Relaxed surfaces of PdCo3Te4 (P-42m)

Miller indices refer to the conventional cell with roughly a = 5.5 Å, c = 6.0 Å. A slab's termination, or an adsorbate's site, needn't be the most stable one. Unless it was free, the lattice is the bulk crystal's, which may come from another functional.

A (001) slab (6 Co, 2 Pd and 8 Te atoms), relaxed in RPBE:
16
Lattice="5.4763 0 0 0 5.4945 0 0 0 23.6012" pbc="T T F"
Te 1.453 1.457 6.839
Te 4.023 4.037 6.839
Pd 0 0 8.522
Co 2.738 0 8.507
Co 0 2.747 8.509
Co 2.738 2.747 8.492
Te 4 1.477 10.185
Te 1.476 4.018 10.185
Te 1.476 1.477 13.417
Te 4 4.018 13.417
Pd 0 0 15.079
Co 2.738 0 15.094
Co 0 2.747 15.092
Co 2.738 2.747 15.109
Te 4.023 1.457 16.762
Te 1.453 4.037 16.762

A (001) slab with H added as an adsorbate (12 Co, 1 H, 4 Pd and 16 Te atoms, net moment 0.3 μB), relaxed in RPBE with the first 16 atoms held:
33
Lattice="5.4763 5.4945 0 -5.4763 5.4945 0 0 0 23.6012" pbc="T T F"
Te 1.453 1.457 5.589
Te -1.453 4.037 5.589
Te 4.023 4.037 5.589
Te 1.453 6.952 5.589
Co -2.738 2.747 7.242
Co 2.738 2.747 7.242
Pd 0 0 7.272
Co 0 2.747 7.259
Co -2.738 5.494 7.257
Pd 0 5.494 7.272
Co 2.738 5.494 7.257
Co 0 8.242 7.259
Te -4 4.018 8.935
Te 1.476 4.018 8.935
Te -1.476 6.971 8.935
Te 4 6.971 8.935
Te 3.891 3.946 12.043
Te 1.345 6.943 12.07
Te 1.453 1.465 12.194
Te -1.567 3.929 12.187
Co 2.628 5.444 13.697
Pd -0.066 10.885 13.727
Co -0.058 2.689 13.812
Pd -0.107 5.501 13.775
Co 2.547 8.177 13.831
Co -2.835 5.412 13.856
Co -2.685 8.178 13.95
Co -0.131 8.177 13.93
H -1.38 8.946 14.601
Te 1.348 4.017 15.436
Te 3.929 6.868 15.386
Te 1.364 9.487 15.546
Te -1.575 6.706 15.631

A (001) slab with H added as an adsorbate (12 Co, 1 H, 4 Pd and 16 Te atoms, net moment 2.8 μB), relaxed in RPBE with the first 16 atoms held:
33
Lattice="5.4763 5.4945 0 -5.4763 5.4945 0 0 0 23.6012" pbc="T T F"
Te 1.453 1.457 5.589
Te -1.453 4.037 5.589
Te 4.023 4.037 5.589
Te 1.453 6.952 5.589
Co -2.738 2.747 7.242
Co 2.738 2.747 7.242
Pd 0 0 7.272
Co 0 2.747 7.259
Co -2.738 5.494 7.257
Pd 0 5.494 7.272
Co 2.738 5.494 7.257
Co 0 8.242 7.259
Te -4 4.018 8.935
Te 1.476 4.018 8.935
Te -1.476 6.971 8.935
Te 4 6.971 8.935
Te 3.957 4.05 12.108
Te 1.519 6.939 12.108
Te -1.515 4.065 12.334
Te -3.961 6.924 12.334
Co 0 8.242 13.666
Co 0 2.747 13.941
Co 2.773 2.822 13.912
Pd 0.049 5.529 13.892
Co 2.738 5.494 13.889
Pd 5.427 5.46 13.892
Co 2.703 8.167 13.912
Co -2.738 5.494 14.156
Te -1.3 7.122 15.545
Te 1.3 9.361 15.545
Te -1.449 1.455 15.599
Te 1.449 4.04 15.599
H -2.738 5.494 15.703

A (001) slab with O2H added as an adsorbate (12 Co, 1 H, 2 O, 4 Pd and 16 Te atoms, net moment 0.4 μB), relaxed in RPBE with the first 16 atoms held:
35
Lattice="5.4763 5.4945 0 -5.4763 5.4945 0 0 0 23.6012" pbc="T T F"
Te 1.453 1.457 5.589
Te -1.453 4.037 5.589
Te 4.023 4.037 5.589
Te 1.453 6.952 5.589
Co -2.738 2.747 7.242
Co 2.738 2.747 7.242
Pd 0 0 7.272
Co 0 2.747 7.259
Co -2.738 5.494 7.257
Pd 0 5.494 7.272
Co 2.738 5.494 7.257
Co 0 8.242 7.259
Te -4 4.018 8.935
Te 1.476 4.018 8.935
Te -1.476 6.971 8.935
Te 4 6.971 8.935
Te -1.639 3.8 12.286
Te -4.164 6.798 12.342
Te 1.396 6.843 12.282
Te -1.597 9.379 12.335
Pd -0.153 5.355 13.778
Co -0.172 2.591 13.997
Co 2.558 2.637 13.978
Co -2.883 5.285 13.965
Co 2.602 5.375 13.994
Co -0.086 8.094 13.961
Pd -0.134 10.827 14.041
Co 2.614 8.069 14.056
Te -1.584 6.792 15.538
Te 1.289 3.922 15.626
Te 3.892 6.788 15.716
Te 1.323 9.366 15.698
O 2.235 3.068 17.468
O 1.857 3.805 18.664
H 1.194 3.203 19.054

A (001) slab (12 Co, 4 Pd and 16 Te atoms), relaxed in RPBE with the first 16 atoms held:
32
Lattice="5.4763 5.4945 0 -5.4763 5.4945 0 0 0 23.6012" pbc="T T F"
Te 1.453 1.457 5.589
Te -1.453 4.037 5.589
Te 4.023 4.037 5.589
Te 1.453 6.952 5.589
Co -2.738 2.747 7.242
Co 2.738 2.747 7.242
Pd 0 0 7.272
Co 0 2.747 7.259
Co -2.738 5.494 7.257
Pd 0 5.494 7.272
Co 2.738 5.494 7.257
Co 0 8.242 7.259
Te -4 4.018 8.935
Te 1.476 4.018 8.935
Te -1.476 6.971 8.935
Te 4 6.971 8.935
Te 1.374 1.399 12.043
Te -1.576 3.942 12.045
Te 3.898 3.941 12.043
Te 1.369 6.891 12.047
Co -0.1 2.67 13.719
Co 2.635 2.672 13.735
Co -2.841 5.418 13.723
Pd -0.106 5.417 13.714
Co 2.635 5.416 13.722
Pd 5.373 5.417 13.704
Co -0.103 8.166 13.721
Co 2.636 8.165 13.733
Te 1.351 3.96 15.392
Te -1.558 6.878 15.39
Te 3.921 6.876 15.386
Te 1.351 9.454 15.388
